Relaxed surfaces of Y2Zn17 (R-3m)

Miller indices refer to the conventional cell with roughly a = 9.0 Å, c = 13.1 Å. A slab's termination, or an adsorbate's site, needn't be the most stable one. Unless it was free, the lattice is the bulk crystal's, which may come from another functional.

A (0001) slab (4 Y and 34 Zn atoms), relaxed in r2SCAN with the first 18 atoms held:
38
Lattice="8.854 0 0 -4.427 7.6678 0 0 0 22.687" pbc="T T F"
Zn 2.159 1.246 9.665
Zn 6.695 1.246 9.665
Zn 4.427 5.175 9.665
Zn 4.427 0 9.839
Zn -2.213 3.834 9.839
Zn 2.213 3.834 9.839
Zn 0 2.493 10.013
Zn -2.268 6.421 10.013
Zn 2.268 6.421 10.013
Zn 4.427 2.556 10.715
Y 0 0 11.973
Zn 3.119 0.29 12
Zn 5.735 0.29 12
Zn 1.81 2.556 12
Zn 7.044 2.556 12
Zn 3.119 4.822 12
Zn 5.735 4.822 12
Y 0 5.112 12.028
Zn -1.29 2.851 7.576
Zn 1.29 2.851 7.576
Zn -2.603 5.125 7.576
Zn 2.603 5.125 7.576
Zn -1.313 7.359 7.576
Zn 1.313 7.359 7.576
Y 4.427 2.556 7.728
Y 0 0 7.851
Zn 0 5.112 8.796
Zn 0 2.54 14.035
Zn -2.227 6.398 14.035
Zn 2.227 6.398 14.035
Zn 2.195 1.267 14.334
Zn 6.659 1.267 14.334
Zn -2.166 3.862 14.266
Zn 2.166 3.862 14.266
Zn 4.427 5.134 14.334
Zn 0 7.612 14.266
Zn 4.427 2.556 14.602
Zn 0 0 14.869

A (0001) slab (4 Y and 34 Zn atoms), relaxed in r2SCAN with the first 19 atoms held:
38
Lattice="8.854 0 0 -4.427 7.6678 0 0 0 22.687" pbc="T T F"
Zn -1.29 2.851 6.326
Zn 1.29 2.851 6.326
Zn -2.603 5.125 6.326
Zn 2.603 5.125 6.326
Zn -1.313 7.359 6.326
Zn 1.313 7.359 6.326
Y 4.427 2.556 6.478
Y 0 0 6.601
Zn 0 5.112 7.546
Zn 2.159 1.246 8.415
Zn 6.695 1.246 8.415
Zn 4.427 5.175 8.415
Zn 4.427 0 8.589
Zn -2.213 3.834 8.589
Zn 2.213 3.834 8.589
Zn 0 2.493 8.763
Zn -2.268 6.421 8.763
Zn 2.268 6.421 8.763
Zn 4.427 2.556 9.465
Y 0 0 10.557
Zn 3.097 0.291 10.775
Zn 5.757 0.291 10.775
Zn 1.801 2.536 10.775
Zn 7.053 2.536 10.775
Zn 3.131 4.84 10.775
Zn 5.723 4.84 10.775
Y 0 5.112 10.932
Zn 0 2.523 12.816
Zn -2.242 6.406 12.816
Zn 2.242 6.406 12.816
Zn -2.169 3.86 13.027
Zn 2.169 3.86 13.027
Zn 0 7.616 13.027
Zn 2.194 1.267 13.128
Zn 6.66 1.267 13.128
Zn 4.427 5.135 13.128
Zn 4.427 2.556 13.352
Zn 0 0 13.57

A (0001) slab (4 Y and 34 Zn atoms), relaxed in r2SCAN with the first 19 atoms held:
38
Lattice="8.854 0 0 -4.427 7.6678 0 0 0 22.687" pbc="T T F"
Zn 0 0 6.568
Zn 4.427 2.556 6.835
Zn 2.195 1.267 7.103
Zn 6.659 1.267 7.103
Zn 4.427 5.134 7.103
Zn -2.166 3.862 7.171
Zn 2.166 3.862 7.171
Zn 0 7.612 7.171
Zn 0 2.54 7.402
Zn -2.227 6.398 7.402
Zn 2.227 6.398 7.402
Zn 3.119 0.29 9.437
Zn 5.735 0.29 9.437
Zn 1.81 2.556 9.437
Zn 7.044 2.556 9.437
Zn 3.119 4.822 9.437
Zn 5.735 4.822 9.437
Y 0 5.112 9.409
Y 0 0 9.465
Zn 4.427 2.556 10.524
Zn 0 2.49 11.397
Zn -2.271 6.423 11.397
Zn 2.271 6.423 11.397
Zn -2.194 3.845 11.622
Zn 2.194 3.845 11.622
Zn 0 7.645 11.622
Zn 2.176 1.256 11.831
Zn 6.678 1.256 11.831
Zn 4.427 5.155 11.831
Zn 0 5.112 12.651
Y 0 0 13.598
Y 4.427 2.556 13.655
Zn -1.282 2.854 13.873
Zn 1.282 2.854 13.873
Zn -2.597 5.13 13.873
Zn 2.597 5.13 13.873
Zn -1.315 7.352 13.873
Zn 1.315 7.352 13.873

A (0001) slab with Cl added as an adsorbate (1 Cl, 4 Y and 34 Zn atoms), relaxed in r2SCAN with the first 19 atoms held:
39
Lattice="8.854 0 0 -4.427 7.6678 0 0 0 22.687" pbc="T T F"
Zn 0 0 6.568
Zn 4.427 2.556 6.835
Zn 2.195 1.267 7.103
Zn 6.659 1.267 7.103
Zn 4.427 5.134 7.103
Zn -2.166 3.862 7.171
Zn 2.166 3.862 7.171
Zn 0 7.612 7.171
Zn 0 2.54 7.402
Zn -2.227 6.398 7.402
Zn 2.227 6.398 7.402
Zn 3.119 0.29 9.437
Zn 5.735 0.29 9.437
Zn 1.81 2.556 9.437
Zn 7.044 2.556 9.437
Zn 3.119 4.822 9.437
Zn 5.735 4.822 9.437
Y 0 5.112 9.409
Y 0 0 9.465
Zn 4.432 2.553 10.568
Zn -0.01 2.479 11.305
Zn 2.275 6.437 11.305
Zn -2.268 6.421 11.368
Zn -2.186 3.838 11.627
Zn 2.208 3.837 11.65
Zn 0.011 7.642 11.627
Zn 6.693 1.247 11.812
Zn 2.183 1.256 11.867
Zn 4.43 5.15 11.867
Zn 0.019 5.101 12.616
Y 8.853 0.001 13.578
Y 4.419 2.561 13.692
Zn 1.079 2.836 13.77
Zn -2.554 5.137 13.85
Zn 2.51 5.315 13.77
Zn -1.299 7.311 13.85
Zn -1.393 2.792 13.904
Zn 1.312 7.478 13.904
Cl 2.832 3.477 15.589

A (0001) slab with Cl added as an adsorbate (1 Cl, 4 Y and 34 Zn atoms), relaxed in r2SCAN with the first 19 atoms held:
39
Lattice="8.854 0 0 -4.427 7.6678 0 0 0 22.687" pbc="T T F"
Zn 0 0 6.568
Zn 4.427 2.556 6.835
Zn 2.195 1.267 7.103
Zn 6.659 1.267 7.103
Zn 4.427 5.134 7.103
Zn -2.166 3.862 7.171
Zn 2.166 3.862 7.171
Zn 0 7.612 7.171
Zn 0 2.54 7.402
Zn -2.227 6.398 7.402
Zn 2.227 6.398 7.402
Zn 3.119 0.29 9.437
Zn 5.735 0.29 9.437
Zn 1.81 2.556 9.437
Zn 7.044 2.556 9.437
Zn 3.119 4.822 9.437
Zn 5.735 4.822 9.437
Y 0 5.112 9.409
Y 0 0 9.465
Zn 4.427 2.567 10.558
Zn 0 2.507 11.374
Zn -2.262 6.43 11.432
Zn 2.262 6.43 11.432
Zn 4.427 0.03 11.64
Zn 2.237 3.825 11.675
Zn 6.617 3.825 11.675
Zn 4.427 5.175 11.691
Zn 2.149 1.243 11.788
Zn 6.705 1.243 11.788
Zn 0 5.099 12.487
Y 4.427 2.709 13.697
Y 4.427 7.501 13.653
Zn -1.267 2.67 13.852
Zn 1.267 2.67 13.852
Zn -2.187 5.165 13.9
Zn 2.187 5.165 13.9
Zn -1.315 7.558 13.895
Zn 1.315 7.558 13.895
Cl 4.427 5.046 15.307

A (0001) slab with OH added as an adsorbate (1 H, 1 O, 4 Y and 34 Zn atoms), relaxed in r2SCAN with the first 19 atoms held:
40
Lattice="8.854 0 0 -4.427 7.6678 0 0 0 22.687" pbc="T T F"
Zn 0 0 6.568
Zn 4.427 2.556 6.835
Zn 2.195 1.267 7.103
Zn 6.659 1.267 7.103
Zn 4.427 5.134 7.103
Zn -2.166 3.862 7.171
Zn 2.166 3.862 7.171
Zn 0 7.612 7.171
Zn 0 2.54 7.402
Zn -2.227 6.398 7.402
Zn 2.227 6.398 7.402
Zn 3.119 0.29 9.437
Zn 5.735 0.29 9.437
Zn 1.81 2.556 9.437
Zn 7.044 2.556 9.437
Zn 3.119 4.822 9.437
Zn 5.735 4.822 9.437
Y 0 5.112 9.409
Y 0 0 9.465
Zn 4.434 2.552 10.577
Zn -0.008 2.482 11.323
Zn 2.274 6.434 11.323
Zn -2.267 6.421 11.382
Zn -2.181 3.84 11.636
Zn 2.184 3.851 11.629
Zn 0.011 7.637 11.636
Zn 6.694 1.248 11.831
Zn 2.191 1.264 11.851
Zn 4.428 5.139 11.85
Zn 0.01 5.106 12.616
Y 0.001 0 13.562
Y 4.389 2.58 13.701
Zn 1.097 2.795 13.809
Zn 2.554 5.323 13.809
Zn -1.385 2.807 13.926
Zn -2.568 5.141 13.866
Zn -1.309 7.324 13.866
Zn 1.304 7.467 13.927
O 2.779 3.513 14.957
H 2.602 3.612 15.898

A (0001) slab with OH added as an adsorbate (1 H, 1 O, 4 Y and 34 Zn atoms), relaxed in r2SCAN with the first 19 atoms held:
40
Lattice="8.854 0 0 -4.427 7.6678 0 0 0 22.687" pbc="T T F"
Zn 0 0 6.568
Zn 4.427 2.556 6.835
Zn 2.195 1.267 7.103
Zn 6.659 1.267 7.103
Zn 4.427 5.134 7.103
Zn -2.166 3.862 7.171
Zn 2.166 3.862 7.171
Zn 0 7.612 7.171
Zn 0 2.54 7.402
Zn -2.227 6.398 7.402
Zn 2.227 6.398 7.402
Zn 3.119 0.29 9.437
Zn 5.735 0.29 9.437
Zn 1.81 2.556 9.437
Zn 7.044 2.556 9.437
Zn 3.119 4.822 9.437
Zn 5.735 4.822 9.437
Y 0 5.112 9.409
Y 0 0 9.465
Zn 4.427 2.555 10.574
Zn 0 2.507 11.431
Zn -2.278 6.419 11.432
Zn 2.278 6.419 11.432
Zn -2.197 3.862 11.589
Zn 2.196 3.862 11.589
Zn 0 7.641 11.605
Zn 4.427 5.135 11.836
Zn 2.161 1.254 11.853
Zn 6.693 1.255 11.853
Zn 0 5.107 12.618
Y -0.001 0.061 13.628
Y 4.427 2.525 13.661
Zn -1.468 3.032 13.89
Zn 1.467 3.032 13.891
Zn -2.744 5.188 13.948
Zn 2.743 5.188 13.948
Zn -1.287 7.303 13.872
Zn 1.287 7.303 13.871
O -0.001 1.923 14.923
H 0 2.076 15.873

A (0001) slab with OH added as an adsorbate (1 H, 1 O, 4 Y and 34 Zn atoms), relaxed in r2SCAN with the first 19 atoms held:
40
Lattice="8.854 0 0 -4.427 7.6678 0 0 0 22.687" pbc="T T F"
Zn 0 0 6.568
Zn 4.427 2.556 6.835
Zn 2.195 1.267 7.103
Zn 6.659 1.267 7.103
Zn 4.427 5.134 7.103
Zn -2.166 3.862 7.171
Zn 2.166 3.862 7.171
Zn 0 7.612 7.171
Zn 0 2.54 7.402
Zn -2.227 6.398 7.402
Zn 2.227 6.398 7.402
Zn 3.119 0.29 9.437
Zn 5.735 0.29 9.437
Zn 1.81 2.556 9.437
Zn 7.044 2.556 9.437
Zn 3.119 4.822 9.437
Zn 5.735 4.822 9.437
Y 0 5.112 9.409
Y 0 0 9.465
Zn 4.427 2.557 10.624
Zn 0 2.48 11.329
Zn -2.279 6.43 11.33
Zn 2.279 6.43 11.33
Zn 4.427 0.006 11.631
Zn 2.218 3.832 11.63
Zn 6.636 3.832 11.63
Zn 2.168 1.252 11.846
Zn 6.686 1.252 11.846
Zn 4.427 5.168 11.848
Zn 0 5.113 12.626
Y 0 0.003 13.595
Zn -1.239 2.86 13.806
Zn 1.239 2.86 13.806
Zn -2.567 5.171 13.805
Zn 2.567 5.171 13.805
Zn -1.33 7.318 13.812
Zn 1.33 7.318 13.812
Y 4.427 2.563 13.921
O 4.427 2.588 15.91
H 4.427 2.63 16.864
